Relaxed structures: amorphous SiO2/HfO2 with an oxide layer of 75% Ba and 25% Pr

Each slab has the added oxide between SiO2 below and HfO2 above. Learned potentials melted, quenched and relaxed it. DFT then relaxed only its middle, for up to 12 steps.

A slab (Ba6Hf24O105Pr2Si24), relaxed in r2SCAN:
161
Lattice="10.5 0 0 0 10.5 0 0 0 30" pbc="T T F"
O 5.676 0.878 5.381
O 5.989 3.707 5.513
O 4.788 8.552 5.597
O 7.83 5.786 5.788
O 5.156 6.067 6.143
O -0.001 6.681 6.236
Si 5.198 10.013 6.2
Si 5.959 2.256 6.263
Si 6.423 5.077 6.289
O 2.629 6.923 6.275
Si 4.192 7.309 6.503
Si 8.938 6.659 6.643
O 8.448 8.192 6.636
O 2.158 2.069 6.657
O 1.403 4.589 6.652
O 8.978 0.225 6.871
O 7.445 2.252 6.886
O 3.774 10.405 6.869
Si 1.363 6.176 6.976
O 10.113 2.678 7.179
O 6.44 9.789 7.221
Si 1.163 3.161 7.339
O 4.737 2.256 7.363
Si 8.029 9.513 7.429
Si 3.377 1.341 7.453
Si 8.837 1.728 7.484
O 6.666 4.734 7.883
O 4.245 7.67 8.1
O 8.926 6.031 8.154
O 1.363 6.406 8.603
O 6.693 7.176 8.724
Si 7.486 5.762 8.837
O 1.645 3.34 8.895
O 2.813 1.052 8.95
O 8.263 9.516 9.039
O 8.643 1.626 9.091
Ba 1.008 9.28 9.133
Si 5.213 7.354 9.341
Si 2.578 2.426 9.859
O 4.816 5.85 9.906
O 3.947 3.269 10.01
Si 8.432 0.328 10.095
Si 1.103 5.875 10.163
O 10.333 4.906 10.305
O 7.71 5.327 10.339
O 2.778 9.201 10.449
O 5.244 8.369 10.553
Si 3.982 4.744 10.73
O 2.444 5.259 10.773
O 9.838 0.066 10.917
O 0.73 7.217 11.01
O 7.225 0.477 11.088
O 1.761 2.119 11.166
Si 9.002 4.967 11.279
Si 4.037 9.171 11.402
O 4.707 0.147 11.578
O 8.701 3.619 11.993
O 4.505 4.441 12.219
Si 6.099 0.598 12.308
O 9.227 6.237 12.313
Si 0.037 7.199 12.541
O 5.953 2.208 12.604
Si 10.205 10.351 12.56
O 1.296 0.277 12.83
Si 1.864 1.857 12.784
O 3.787 8.43 12.796
O 10.091 8.749 12.761
O 3.428 2.041 13.166
Si 4.716 3.101 13.18
O 9.235 0.613 13.523
O 0.973 2.832 13.635
O 6.418 10.264 13.618
O 0.958 6.812 13.767
Pr 9.243 2.85 14.01
Ba 5.979 7.731 14.06
Pr 2.213 8.744 14.594
O 4.92 3.588 14.658
O 4.23 9.259 15.63
O 0.63 9.985 15.845
O 9.437 4.305 15.892
O 7.777 7.426 15.923
Ba 5.018 1.223 15.968
O 7.99 2.129 16.019
Ba 3.269 4.814 16.176
Ba 8.446 10.039 16.213
O 5.076 6.673 16.381
O 2.493 7.369 16.462
Ba 10.396 6.763 16.629
Si 8.352 3.521 16.759
O 6.9 4.282 16.978
O 2.428 1.799 17.107
Hf 6.87 6.408 17.328
Hf 4.134 8.313 17.34
Hf 1.125 0.405 17.522
O 5.313 10.101 17.995
O 4.798 2.794 18.099
O 8.663 5.964 18.239
O 9.494 8.704 18.155
O 2.448 9.478 18.224
O 9.808 1.007 18.267
O 8.671 3.349 18.386
O 2.117 4.371 18.448
O 5.989 7.779 18.561
Hf 6.469 3.441 18.909
Hf 3.032 2.564 19.059
O 5.95 5.283 19.201
O 1.51 1.208 19.561
O 7.164 1.466 19.58
O 3.685 6.672 19.706
Hf 9.234 1.999 19.848
Hf 5.793 10.444 19.864
Hf 9.136 5.17 20.007
O 0.268 6.417 20.001
Hf 9.277 8.246 19.96
O 4.017 1.003 20.066
Hf 2.236 5.477 20.07
Hf 2.454 10.05 20.162
Hf 5.715 6.915 20.317
O 0.015 3.572 20.436
O 3.571 3.883 20.548
O 7.823 6.701 20.536
O 7.449 9.229 20.525
O 7.718 3.715 20.602
O 4.264 9.008 20.583
O 0.533 9.159 20.584
O 2.231 5.189 22.204
O 5.729 5.192 22.204
O 9.222 5.193 22.205
O 2.23 10.439 22.205
O 5.73 10.443 22.206
O 9.223 10.444 22.206
O 2.235 2.663 22.396
O 5.735 2.665 22.402
O 9.234 2.667 22.402
O 2.235 7.913 22.398
O 5.735 7.916 22.402
O 9.233 7.918 22.402
Hf 0.484 3.779 22.688
Hf 3.984 3.78 22.689
Hf 7.483 3.783 22.691
Hf 0.485 9.029 22.689
Hf 3.986 9.03 22.69
Hf 7.483 9.033 22.693
Hf 2.235 1.194 23.789
Hf 5.734 1.195 23.791
Hf 9.233 1.197 23.791
Hf 2.235 6.443 23.787
Hf 5.735 6.443 23.79
Hf 9.233 6.446 23.79
O 0.487 2.341 24.215
O 3.982 2.342 24.216
O 7.485 2.345 24.217
O 3.984 5.149 24.16
O 0.481 5.15 24.157
O 7.479 5.153 24.163
O 0.487 7.591 24.214
O 3.984 7.591 24.216
O 7.486 7.594 24.218
O 0.481 10.401 24.159
O 3.985 10.4 24.161
O 7.48 10.404 24.166

A slab (Ba6Hf24O105Pr2Si24), relaxed in r2SCAN:
161
Lattice="10.5 0 0 0 10.5 0 0 0 30" pbc="T T F"
O 1.223 1.496 5.5
O 0.797 4.043 5.493
O 8.543 4.627 5.469
O 10.306 6.548 5.491
O 5.775 4.204 5.73
O 3.434 2.932 5.785
O 0.224 9.252 5.829
Si 10.056 5 5.973
Si 1.808 2.898 6.109
Si 1.114 0.074 6.282
Si 7.151 4.893 6.293
O 6.842 6.506 6.325
O 2.092 7.518 6.321
O 2.669 10.062 6.335
Si 0.482 7.724 6.373
O 4.549 8.046 6.631
Si 4.738 3.371 6.687
Si 3.081 8.616 6.969
Si 5.918 7.465 7.262
O 5.706 2.26 7.457
O 0.391 0.531 7.65
O 10.038 4.964 7.605
O 1.788 3.089 7.747
O 7.397 4.171 7.74
O 6.677 8.809 7.744
O 8.363 1.619 7.835
O 4.088 4.281 7.883
O 0.072 7.45 7.949
Si 7.131 2.637 8.224
Si 9.507 0.617 8.457
O 2.691 8.867 8.534
Si 2.647 4.184 8.619
O 1.87 5.605 8.609
Si 0.286 5.98 8.629
O 5.611 6.534 8.555
O 8.942 9.605 8.562
Si 7.537 9.067 9.09
O 7.095 2.696 9.85
O 9.992 0.821 10.03
O 10.156 5.623 10.031
Si 6.31 6.594 10.026
O 7.516 7.713 9.99
Si 2.103 8.863 10.039
O 6.861 10.249 9.969
O 0.474 8.598 10.092
O 2.898 3.843 10.16
O 7.061 5.246 10.363
Si 0.211 10.047 10.835
O 1.876 10.332 10.803
Si 7.279 3.81 11.013
O 2.792 7.746 10.999
O 4.704 9.354 11.147
O 5.324 6.851 11.286
Si 6.067 10.219 11.407
O 8.84 3.884 11.546
Si 10.085 5.005 11.51
O 5.503 1.194 11.722
Si 2.656 4.059 11.756
Si 4.213 7.955 11.809
O 0.951 4.089 11.871
O 6.132 3.618 12.175
O 10.004 9.84 12.239
O 3.428 2.72 12.338
O 9.929 6.262 12.457
Si 5.036 2.419 12.649
O 3.216 5.278 12.595
O 6.941 9.59 12.566
Ba 10.246 1.887 13.04
Pr 8.565 8.113 13.236
O 4.021 7.965 13.393
Ba 1.534 6.845 13.798
O 5.15 2.189 14.214
Ba 5.479 5.614 14.304
O 8.743 3.244 14.445
O 8.208 5.921 14.534
Ba 3.579 0.011 14.823
O 0.941 0.733 14.85
O 10.121 8.405 14.963
Si 9.145 4.652 15.094
O 0.216 5.081 15.177
O 7.167 8.329 15.269
Hf 0.11 9.973 16.074
Ba 6.944 2.376 16.155
O 8.456 10.435 16.34
Si 7.078 9.501 16.357
O 5.67 10.283 16.528
O 5.192 4.443 16.607
O 8.626 4.633 16.671
Pr 8.797 7.035 16.688
O 1.97 9.53 16.671
Ba 1.745 4.446 17.437
O 10.109 8.673 17.776
O 7.236 8.782 17.866
O 10.27 3.157 18.301
O 0.174 0.523 18.386
O 3.649 0.782 18.444
O 10.312 5.994 18.369
O 7.176 6.091 18.426
O 7.134 3.473 18.536
Hf 5.489 4.843 18.491
O 3.704 5.872 18.473
O 7.145 0.747 18.621
O 3.773 8.711 18.63
Hf 2.062 9.896 18.641
Hf 8.887 4.479 18.809
Hf 5.362 10.006 18.758
Hf 8.866 9.972 18.784
O 1.928 3.07 19.748
O 5.062 3.227 19.759
Hf 0.141 2.015 19.926
O 1.651 8.367 19.854
Hf 0.101 7.098 20.016
Hf 3.505 7.115 19.971
Hf 3.517 1.996 20.096
Hf 7.048 2.124 20.062
Hf 7.136 7.24 20.111
O 8.866 8.382 20.056
O 5.756 8.612 20.12
O 8.858 3.113 20.371
O 1.868 0.584 20.466
O 8.949 0.605 20.47
O 5.347 0.716 20.483
O 8.858 5.827 20.519
O 1.827 5.976 20.517
O 5.392 5.985 20.463
O 0.105 1.792 22.15
O 3.612 1.789 22.145
O 7.117 1.789 22.145
O 0.115 7.045 22.159
O 3.621 7.044 22.15
O 7.116 7.042 22.154
O 0.112 4.518 22.348
O 3.616 4.516 22.335
O 7.115 4.514 22.344
O 3.611 9.764 22.344
O 7.115 9.761 22.346
O 0.11 9.764 22.351
Hf 1.861 0.381 22.633
Hf 5.364 0.377 22.627
Hf 8.861 0.381 22.634
Hf 1.866 5.634 22.634
Hf 5.365 5.633 22.632
Hf 8.863 5.634 22.64
Hf 0.111 3.046 23.734
Hf 3.614 3.046 23.726
Hf 7.112 3.041 23.731
Hf 0.113 8.297 23.744
Hf 3.614 8.295 23.737
Hf 7.113 8.294 23.74
O 5.364 1.75 24.096
O 1.861 1.754 24.101
O 8.859 1.751 24.107
O 1.871 7.002 24.109
O 5.364 7 24.11
O 8.862 7.001 24.116
O 1.866 4.194 24.156
O 5.36 4.192 24.157
O 8.861 4.193 24.164
O 1.863 9.445 24.164
O 5.363 9.443 24.16
O 8.861 9.445 24.168

A slab (Ba6Hf24O105Pr2Si24), relaxed in r2SCAN:
161
Lattice="10.5 0 0 0 10.5 0 0 0 30" pbc="T T F"
O 4.267 8.167 5.409
O 4.216 2.88 5.537
O 5.078 5.465 5.462
O 3.462 0.288 5.652
O 9.48 2.924 5.849
O 1.594 2.156 5.931
O 6.843 3.628 5.901
O 1.657 8.867 6.048
Si 5.203 6.975 6.088
Si 3.172 1.799 6.208
Si 5.261 3.991 6.162
O 6.788 7.422 6.19
Si 3.259 9.254 6.159
O 10.28 0.239 6.284
O 8.656 5.58 6.371
O 9.494 8.159 6.42
Si 0.085 1.847 6.48
Si 8.335 3.964 6.476
Si 0.212 9.227 6.771
Si 8.275 7.118 6.852
O 4.516 6.729 7.527
O 3.715 9.208 7.729
O 3.427 1.845 7.819
O 4.916 3.97 7.774
O 0.013 2.103 8.081
O 8.313 3.641 8.056
O 0.502 9.185 8.389
O 8.092 7.309 8.472
Si 3.869 7.798 8.527
Si 4.4 2.756 8.748
Si 9.313 2.744 8.95
O 2.362 7.375 8.955
O 5.733 1.923 9.143
O 8.348 1.621 9.591
Ba 2.022 0.008 9.762
O 4.846 7.813 9.804
O 3.6 3.091 10.049
Si 8.575 7.638 9.973
O 1.324 5.237 10.136
Si 1.243 6.862 10.099
O 10.111 7.13 10.074
O 9.841 3.591 10.218
Si 6.89 1.901 10.279
O 8.393 9.16 10.562
O 7.326 6.857 10.743
Si 5.833 7.437 11.043
Si 0.563 4.182 11.118
O 6.818 3.246 11.186
O 6.716 0.671 11.258
O 1.469 2.789 11.338
O 1.795 7.514 11.443
Si 3.077 3.138 11.584
O 6.014 8.891 11.728
Si 7.384 9.774 11.741
O 3.213 4.564 12.188
O 5.114 6.559 12.187
O 2.209 9.952 12.238
O 3.814 1.972 12.458
O 0.209 4.802 12.568
Si 1.577 8.54 12.731
Ba 10.187 0.818 12.769
Si 7.114 3.522 12.777
O 7.082 5.104 13.108
O 0.043 8.736 13.096
O 8.03 9.954 13.154
O 8.534 2.992 13.258
Si 5.971 6.191 13.582
O 5.934 2.913 13.722
Si 4.431 2.349 13.941
O 2.416 7.835 13.936
Ba 4.601 9.023 14.005
O 6.661 7.51 14.119
Pr 2.684 5.492 14.153
Hf 9.965 4.113 14.384
O 0.361 2.411 14.487
O 4.938 5.69 14.701
O 4.709 0.945 14.787
O 3.457 3.25 14.792
Ba 8.929 8.025 14.829
O 0.93 4.963 15.574
O 8.807 5.19 15.662
O 7.047 0.761 16.049
Si 5.433 0.802 16.278
Ba 1.726 2.237 16.459
Ba 6.596 4.405 16.472
O 9.298 9.848 16.697
O 9.252 2.092 16.848
Si 8.448 0.703 16.89
O 4.908 9.93 16.938
O 4.98 2.135 17.049
Pr 10.163 5.699 17.662
O 0.814 7.884 18.217
O 6.18 6.523 18.292
O 0.609 3.658 18.384
O 8.658 7.583 18.442
O 8.076 0.64 18.513
O 2.967 0.689 18.602
O 8.461 4.1 18.623
O 3.193 4.187 18.63
O 0.231 0.632 18.706
Hf 9.884 9.173 18.727
O 3.573 7.604 18.809
Hf 4.248 2.394 18.948
Hf 4.326 9.534 18.919
Hf 9.623 2.4 18.956
O 5.671 3.822 19.147
Hf 4.581 5.747 19.223
O 5.377 0.909 19.644
O 6.041 9.048 19.83
O 0.743 5.86 19.93
Hf 7.266 7.377 19.91
Hf 1.71 4.117 20.145
Hf 1.854 7.564 20.054
Hf 1.642 0.602 20.22
Hf 7.146 0.316 20.257
Hf 7.289 4.274 20.256
O 0.674 9.249 20.368
O 0.52 2.391 20.534
O 8.488 9.275 20.529
O 8.161 2.292 20.582
O 3.115 2.373 20.647
O 3.176 9.464 20.612
O 3.135 5.822 20.698
O 5.908 5.883 20.681
O 8.462 5.855 20.678
O 1.984 0.584 22.307
O 7.233 0.581 22.308
O 1.984 4.081 22.309
O 7.231 4.083 22.309
O 1.983 7.583 22.306
O 7.234 7.578 22.306
O 4.511 0.583 22.508
O 9.764 0.579 22.507
O 4.511 4.085 22.507
O 9.761 4.077 22.508
O 4.512 7.583 22.505
O 9.762 7.58 22.505
Hf 3.401 2.334 22.792
Hf 8.65 2.328 22.793
Hf 3.4 5.834 22.792
Hf 8.651 5.829 22.792
Hf 3.401 9.332 22.792
Hf 8.652 9.331 22.792
Hf 0.739 0.578 23.895
Hf 5.986 0.581 23.894
Hf 0.737 4.077 23.895
Hf 5.986 4.083 23.895
Hf 0.736 7.579 23.893
Hf 5.989 7.581 23.893
O 2.035 2.33 24.265
O 4.841 2.335 24.32
O 7.281 2.33 24.264
O 10.094 2.328 24.319
O 2.035 5.832 24.266
O 4.844 5.835 24.319
O 7.285 5.834 24.266
O 10.094 5.829 24.317
O 2.035 9.33 24.265
O 4.843 9.331 24.319
O 7.284 9.334 24.264
O 10.094 9.329 24.319

A slab (Ba6Hf24O105Pr2Si24), relaxed in r2SCAN:
161
Lattice="10.5 0 0 0 10.5 0 0 0 30" pbc="T T F"
O 6.141 0.869 5.423
O 4.824 8.987 5.543
O 6.362 3.542 5.649
O 5.346 5.989 5.601
O 8.602 1.873 5.709
O 3.577 0.885 6.043
Si 7.016 2.098 6.049
Si 4.957 0.007 6.151
O 0.947 1.643 6.183
O 10.083 3.88 6.172
O 9.335 6.486 6.234
Si 5.143 7.518 6.211
O 1.465 5.712 6.277
Si 9.977 2.309 6.518
Si 5.979 4.816 6.579
Si 10.425 5.354 6.729
O 6.708 7.78 6.691
O 1.809 9.721 6.835
Si 2.174 0.802 6.863
Si 7.979 6.825 7.109
O 3.753 7.246 7.074
O 7.331 5.355 7.298
Si 2.366 6.455 7.428
O 6.782 2.084 7.662
O 5.356 10.391 7.748
O 5.014 4.557 7.859
O 1.222 7.476 7.973
O 9.706 1.882 8.065
Si 1.21 9.049 8.183
O 10.347 5.186 8.344
O 8.545 7.534 8.429
Si 6.513 0.741 8.519
O 2.41 1.189 8.46
O 10.334 9.829 8.458
O 7.905 10.429 8.538
O 2.702 5.34 8.555
Si 9.359 0.531 8.899
Si 4.13 4.897 9.176
O 2.227 9.31 9.433
O 4.863 6.272 9.778
Si 2.484 0.351 9.86
O 6.115 1.032 10.039
Si 10.298 5.182 9.958
Si 8.425 7.249 10.026
O 5.26 9.012 10.097
O 8.738 5.651 10.277
O 3.951 3.889 10.396
O 9.309 0.78 10.488
O 9.578 8.198 10.634
O 10.493 3.775 10.749
O 0.713 6.292 10.668
Si 5.361 7.513 10.686
O 3.774 0.506 10.812
O 1.33 0.845 10.832
O 7.008 7.362 10.873
Si 5.312 10.428 10.937
Si 10.456 0.571 11.633
Si 0.226 7.543 11.704
Si 3.493 4.027 11.977
O 4.548 7.521 12.091
O 2.152 3.097 12.154
O 1.788 7.894 12.186
Si 0.538 3.329 12.261
O 2.996 5.509 12.407
O 5.777 10.35 12.442
O 10.4 9.734 12.464
O 10.344 1.88 12.605
Ba 8.044 4.664 12.806
O 9.734 7.007 12.847
Si 3.098 7.104 12.786
O 4.591 3.462 12.967
O 0.036 4.28 13.416
Ba 8.167 9.059 13.485
Ba 3.615 1.117 13.555
O 3.135 7.286 14.369
O 8.139 5.728 15.096
Ba 0.299 6.307 15.077
O 6.76 3.459 15.184
O 2.432 2.247 15.406
Ba 3.756 4.574 15.4
O 9.56 8.569 15.507
O 8.799 0.872 16.007
Si 7.141 4.865 15.978
Pr 0.472 2.142 16.379
O 5.858 5.694 16.51
Hf 7.35 2.018 16.592
O 10.261 4.339 16.812
Ba 3 8.55 16.778
O 5.797 0.924 16.983
O 2.287 6.121 17.036
Hf 9.475 9.224 17.248
O 7.646 4.149 17.42
O 0.587 10.374 17.58
O 10.247 7.418 17.992
O 4.242 4.238 18.176
O 7.666 9.147 18.215
Hf 9.481 5.374 18.258
O 7.826 1.512 18.496
O 7.731 6.486 18.547
Hf 5.968 5.471 18.638
O 4.37 6.934 18.568
O 0.992 2.217 18.665
O 4.401 9.789 18.745
Hf 2.8 5.507 18.806
Hf 6.289 10.486 18.806
O 0.766 5.399 19.306
Hf 0.764 0.244 19.613
O 1.985 9.061 19.606
Pr 4.133 2.444 19.728
O 6.286 3.877 19.825
O 9.265 3.987 19.761
O 9.8 9.195 19.899
Hf 0.655 7.556 19.981
Hf 7.852 7.92 20.011
Hf 7.812 2.643 20.12
Hf 4.339 8.231 20.103
Hf 0.697 3.346 20.238
O 2.579 3.989 20.277
O 6.214 9.11 20.358
O 6.139 1.27 20.464
O 5.994 6.641 20.471
O 2.622 6.781 20.5
O 2.312 1.18 20.59
O 9.73 1.481 20.567
O 9.4 6.66 20.598
O 0.775 2.561 22.188
O 4.269 2.564 22.186
O 7.777 2.561 22.185
O 0.774 7.811 22.183
O 4.269 7.813 22.183
O 7.776 7.811 22.181
O 0.778 0.034 22.378
O 4.277 0.038 22.377
O 7.778 0.036 22.379
O 0.779 5.283 22.379
O 4.276 5.287 22.378
O 7.779 5.285 22.373
Hf 2.526 1.155 22.671
Hf 6.028 1.153 22.669
Hf 9.529 1.153 22.671
Hf 2.527 6.404 22.669
Hf 6.029 6.403 22.664
Hf 9.529 6.402 22.666
Hf 0.778 3.817 23.772
Hf 4.277 3.82 23.769
Hf 7.779 3.819 23.766
Hf 0.777 9.066 23.768
Hf 4.276 9.069 23.767
Hf 7.778 9.065 23.766
O 2.526 2.528 24.143
O 6.026 2.528 24.137
O 9.528 2.525 24.141
O 2.525 7.777 24.139
O 6.027 7.777 24.132
O 9.526 7.774 24.135
O 2.53 4.97 24.199
O 6.03 4.969 24.193
O 9.526 4.968 24.195
O 2.528 10.219 24.197
O 6.027 10.217 24.196
O 9.528 10.216 24.197

A slab (Ba6Hf24O105Pr2Si24), relaxed in r2SCAN:
161
Lattice="10.5 0 0 0 10.5 0 0 0 30" pbc="T T F"
O 1.266 4.502 5.471
O 9.204 5.132 5.647
O 0.423 7.21 5.579
O 2.024 1.841 5.796
O 6.231 4.824 5.835
O 7.524 7.031 5.904
O 1.295 9.807 5.864
Si 0.225 5.643 6.035
O 9.134 9.117 6.019
O 6.347 9.361 5.985
O 3.734 3.728 6.179
Si 7.704 5.474 6.242
Si 2.143 3.384 6.3
Si 0.193 8.676 6.304
O 3.873 10.435 6.388
Si 2.305 0.413 6.529
Si 7.675 8.526 6.466
Si 4.957 4.532 6.864
Si 5.14 9.681 7.061
O 4.251 5.845 7.502
O 0.579 5.734 7.629
O 1.551 3.405 7.841
O 7.866 5.01 7.791
O 4.654 8.32 7.8
O 0.396 8.59 7.896
O 2.048 0.667 8.113
O 5.615 3.677 8.081
O 7.579 8.41 8.091
O 5.914 10.472 8.262
O 7.849 2.363 8.53
Si 7.139 3.821 8.61
Si 4.088 7.032 8.59
Si 1.022 4.642 8.753
O 2.556 7.418 8.94
Si 7.001 9.549 9.086
Si 1.189 8.236 9.244
O 8.221 0.01 9.532
Si 2.058 0.628 9.731
O 10.237 4.694 9.762
O 2.256 4.883 9.806
Si 7.693 1.497 9.916
O 4.904 6.567 9.886
O 1.563 9.589 10.078
O 6.122 1.521 10.242
O 7.182 4.287 10.162
O 0.144 7.373 10.162
O 3.533 0.995 10.29
O 1.031 1.712 10.37
O 6.393 8.886 10.418
Si 10.242 5.942 10.829
Si 4.844 1.304 11.209
O 8.497 1.825 11.256
Si 2.256 4.849 11.449
O 8.763 6.032 11.481
Si 4.849 6.468 11.487
Si 7.495 4.973 11.571
O 0.922 5.686 11.922
Si 1.052 2.18 11.97
O 2.216 3.362 12.044
O 3.561 5.636 11.977
Si 5.916 9.097 11.986
O 6.209 5.806 12.067
O 5.097 10.477 12.098
O 4.858 2.599 12.155
O 4.782 7.909 12.199
O 10.284 3.141 12.403
Si 8.78 2.579 12.692
O 7.849 3.933 12.746
Ba 9.628 9.831 12.806
O 1.057 0.895 12.869
O 7.119 9.038 13.01
Si 4.62 2.463 13.805
O 8.687 1.584 13.903
O 3.359 1.528 14.036
O 4.36 3.909 14.527
O 5.94 1.935 14.573
Ba 8.637 6.524 14.778
Ba 4.758 6.57 14.976
O 8.949 9.353 15.202
Pr 6.73 10.373 15.224
Ba 1.956 3.343 15.256
O 4.978 9.053 15.334
Ba 2.681 10.073 15.49
O 10.405 5.137 15.74
O 2.756 5.745 16.076
O 6.831 5.37 16.187
O 0.76 7.95 16.379
Ba 9.296 2.894 16.567
Pr 5.368 3.199 16.685
O 3.538 1.546 16.959
Hf 9.725 9.026 16.989
O 0.182 0.429 17.097
O 7.074 1.617 17.098
Hf 1.155 6.038 17.052
O 8.316 7.515 17.116
O 1.327 4.067 17.844
Hf 7.268 6.069 18.07
O 8.673 4.764 18.372
O 5.579 4.903 18.419
O 8.568 10.098 18.537
O 5.396 10.137 18.558
O 2.09 9.822 18.713
Hf 3.588 0.859 18.845
Hf 0.445 0.798 19.046
Hf 6.966 0.932 18.979
O 5.052 2.249 19.042
O 9.579 2.22 19.133
O 1.706 6.343 19.106
O 10.281 8.077 19.102
O 2 2.029 19.497
O 7.031 7.678 19.582
Hf 1.813 4.303 19.736
O 3.725 7.74 19.925
Hf 1.819 8.253 19.952
Hf 8.808 3.783 20.129
Hf 5.503 3.888 20.136
Hf 8.716 8.799 20.094
O 7.19 2.507 20.193
Hf 5.301 8.835 20.151
O 3.65 4.625 20.547
O 0.074 4.705 20.617
O 7.167 5.016 20.612
O 0.025 10.104 20.615
O 7.104 10.126 20.646
O 3.878 10.32 20.659
O 5.387 3.648 22.246
O 1.884 3.657 22.243
O 8.884 3.652 22.243
O 1.879 8.903 22.243
O 5.385 8.899 22.248
O 8.875 8.902 22.246
O 1.884 0.927 22.445
O 8.882 0.927 22.447
O 1.882 6.179 22.429
O 5.381 6.173 22.436
O 8.879 6.177 22.433
O 5.384 0.924 22.451
Hf 0.13 5.062 22.721
Hf 3.63 5.06 22.727
Hf 7.131 5.058 22.727
Hf 0.131 10.313 22.732
Hf 3.632 10.313 22.739
Hf 7.133 10.31 22.74
Hf 1.884 2.399 23.829
Hf 5.386 2.395 23.833
Hf 8.886 2.398 23.831
Hf 1.88 7.643 23.822
Hf 5.382 7.641 23.827
Hf 8.88 7.641 23.825
O 0.133 3.688 24.194
O 3.631 3.686 24.198
O 7.136 3.685 24.201
O 0.132 6.492 24.249
O 0.127 8.932 24.197
O 3.627 8.931 24.201
O 7.129 8.929 24.206
O 0.135 1.247 24.26
O 3.633 1.247 24.265
O 7.135 1.245 24.268
O 3.628 6.491 24.253
O 7.131 6.489 24.253

A slab (Ba6Hf24O105Pr2Si24), relaxed in r2SCAN:
161
Lattice="10.5 0 0 0 10.5 0 0 0 30" pbc="T T F"
O 4.432 2.27 5.341
O 1.666 3.479 5.457
O 6.175 0.134 5.626
O 9.395 3.806 5.685
O 7.003 2.709 5.758
O 8.606 9.774 6.009
Si 5.783 1.675 6.068
Si 3.135 2.977 6.074
O 7.207 5.324 6.301
O 6.801 7.912 6.282
O 0.163 8.031 6.332
Si 0.353 3.848 6.409
Si 7.929 3.869 6.411
Si 7.053 9.508 6.452
O 0.58 0.2 6.566
O 3.737 4.37 6.639
Si 10.016 9.482 6.749
O 2.503 6.864 6.785
O 0.433 5.36 7.026
O 2.725 1.775 7.079
Si 6.63 6.561 7.187
Si 0.928 6.899 7.238
Si 3.577 5.791 7.384
O 5.041 6.431 7.476
Si 1.262 1.297 7.569
O 0.365 2.667 7.556
O 5.627 1.62 7.702
O 8.175 3.65 7.998
O 6.676 9.743 8.025
O 9.646 9.429 8.317
O 7.392 6.573 8.632
Si 6.426 0.661 8.76
O 2.892 5.455 8.816
O 0.65 7.372 8.794
O 1.536 0.612 8.997
O 7.923 1.244 9.023
Si 7.955 2.862 9.363
Si 10.171 8.472 9.5
O 5.579 0.448 10.047
O 6.455 3.203 9.964
Si 3.272 4.961 10.364
Si 1.784 10.44 10.422
O 8.963 3.356 10.514
O 4.921 5.353 10.528
O 0.703 9.252 10.509
O 3.247 9.765 10.503
Pr 6.934 7.362 10.635
O 9.087 7.988 10.553
O 3.368 3.283 10.678
Si 5.938 4.219 11.096
Si 4.691 10.174 11.14
O 2.42 5.621 11.506
O 7.237 5.089 11.6
O 5.473 8.89 11.618
O 1.539 0.847 11.719
Si 8.764 4.337 11.84
O 9.865 5.456 11.984
O 4.422 0.974 12.116
Si 3.909 2.53 12.052
Ba 0.883 7.378 12.33
O 5.278 3.411 12.357
O 2.774 2.478 13.22
O 8.668 3.466 13.165
Si 1.793 1.065 13.34
Ba 0.679 4.056 13.841
O 0.457 1.578 14.047
Ba 7.284 1.661 14.148
O 2.424 10.359 14.169
O 6.42 9.533 14.652
O 0.52 6.561 14.891
O 8.714 8.061 14.935
O 5.246 2.495 15.38
O 3.599 4.747 15.632
Si 7.673 9.226 15.603
Si 9.748 7.114 15.744
O 8.51 0.066 15.85
Ba 4.343 10.337 15.89
Si 4.237 3.364 16.242
O 8.871 5.758 16.152
Ba 5.893 6.178 16.253
Ba 0.391 0.587 16.387
O 10.26 3.43 16.7
Pr 2.022 6.131 16.732
O 3.1 2.376 16.878
O 7.49 3.679 16.912
O 7.072 8.447 16.935
Si 8.961 4.341 16.971
O 3.491 7.818 16.969
O 10.469 7.838 17.005
O 4.903 3.969 17.722
O 1.731 4.317 18.644
O 9.17 4.662 18.57
O 1.709 9.507 18.675
O 5.16 9.538 18.708
O 8.806 9.659 18.747
O 1.555 1.738 18.822
O 5.208 1.736 18.783
O 8.717 2.002 18.817
Hf 6.836 2.937 18.762
O 5.366 6.963 18.761
Hf 3.348 2.908 18.89
O 1.726 6.967 18.903
O 8.66 7.149 18.915
Hf 3.484 8.321 18.977
Hf 7.022 8.449 18.981
Hf 0.026 3.119 19.13
Hf 10.425 8.349 19.083
O 6.873 4.562 19.93
O 3.665 4.523 20.218
Hf 1.705 0.352 20.32
Hf 5.198 0.39 20.314
Hf 8.716 0.512 20.289
Hf 1.799 5.596 20.338
Hf 5.263 5.791 20.349
Hf 8.749 5.763 20.303
O 3.448 9.772 20.537
O 6.973 9.826 20.499
O 0.027 4.513 20.612
O 10.475 9.793 20.581
O 3.423 1.815 20.693
O 6.952 1.857 20.703
O 10.456 7.049 20.743
O 3.522 7.052 20.733
O 10.437 1.833 20.775
O 6.983 7.035 20.806
O 1.724 0.671 22.425
O 5.226 0.675 22.425
O 8.732 0.67 22.426
O 1.723 5.921 22.426
O 5.222 5.923 22.424
O 8.732 5.922 22.426
O 1.724 3.199 22.621
O 5.221 3.202 22.618
O 8.721 3.199 22.623
O 1.72 8.449 22.625
O 8.718 8.448 22.624
O 5.22 8.45 22.622
Hf 3.472 2.087 22.909
Hf 6.97 2.089 22.91
Hf 10.473 2.086 22.909
Hf 3.469 7.338 22.911
Hf 6.969 7.338 22.912
Hf 10.47 7.336 22.912
Hf 1.724 4.672 24.01
Hf 5.221 4.673 24.009
Hf 8.725 4.673 24.01
Hf 1.721 9.923 24.011
Hf 5.221 9.924 24.01
Hf 8.721 9.922 24.011
O 3.471 0.718 24.381
O 6.973 0.718 24.38
O 10.473 0.716 24.383
O 3.473 3.527 24.435
O 6.969 3.528 24.434
O 10.473 3.526 24.433
O 3.471 5.969 24.383
O 6.972 5.967 24.381
O 10.474 5.967 24.385
O 3.472 8.778 24.436
O 6.967 8.777 24.438
O 10.469 8.776 24.435
